Relaxed surfaces of PdTeS (P3m1)

Miller indices refer to the conventional cell with roughly a = 3.8 Å, c = 4.8 Å. A slab's termination, or an adsorbate's site, needn't be the most stable one. Unless it was free, the lattice is the bulk crystal's, which may come from another functional.

A (0001) slab (3 Pd, 3 S and 3 Te atoms), relaxed in r2SCAN+rVV10 with the first 3 atoms held:
9
Lattice="3.8202 0 0 -1.9101 3.3084 0 0 0 26.5831" pbc="T T F"
S 1.91 1.103 11.977
Pd 0 0 13.158
Te 0 2.206 14.606
S 1.91 1.103 7.196
Pd 0 0 8.33
Te 0 2.206 9.719
S 1.91 1.103 16.812
Pd 0 0 17.992
Te 0 2.206 19.471

A (01-11) slab (6 Pd, 6 S and 6 Te atoms), relaxed in r2SCAN+rVV10 with the first 6 atoms held:
18
Lattice="3.8202 0 0 -1.9101 5.8605 0 0 0 28.2709" pbc="T T F"
S 1.91 2.144 12.602
Pd 0 3.741 12.845
Te 1.91 5.559 12.938
S 0 4.012 15.332
Pd 1.91 5.609 15.576
Te 1.91 1.566 15.669
Te 1.91 1.255 7.511
S 0 3.951 7.494
Pd 1.91 5.389 7.541
Te 0 3.471 9.981
Pd 1.91 1.673 10.156
S 0 0.11 10.387
Te 0 3.862 17.947
Pd 1.91 2.09 18.316
S 0 0.556 18.631
S 1.91 2.686 20.69
Pd 0 4.149 20.815
Te 0 0.027 21.032

A (01-12) slab (8 Pd, 8 S and 8 Te atoms), relaxed in r2SCAN+rVV10 with the first 9 atoms held:
24
Lattice="3.8202 0 0 0 8.1965 0 0 0 28.7679" pbc="T T F"
Pd 0 5.346 11.563
S 1.91 3.759 11.865
Te 0 1.565 12.998
Pd 1.91 8.017 13.515
S 0 6.429 13.818
Te 1.91 4.236 14.95
Pd 0 2.491 15.468
S 1.91 0.904 15.77
Te 0 6.906 16.903
Te 1.91 1.605 7.263
Pd 0 8.139 7.879
S 1.91 6.735 8.327
Te 0 4.327 9.091
Pd 1.91 2.635 9.737
S 0 1.178 10.38
Te 1.91 7.044 10.952
Pd 1.91 5.239 17.503
S 0 3.8 18.152
Te 1.91 1.358 18.524
Pd 0 7.937 19.265
S 1.91 6.4 19.663
Te 0 3.955 20.669
Pd 1.91 2.232 21.072
S 0 0.781 21.498
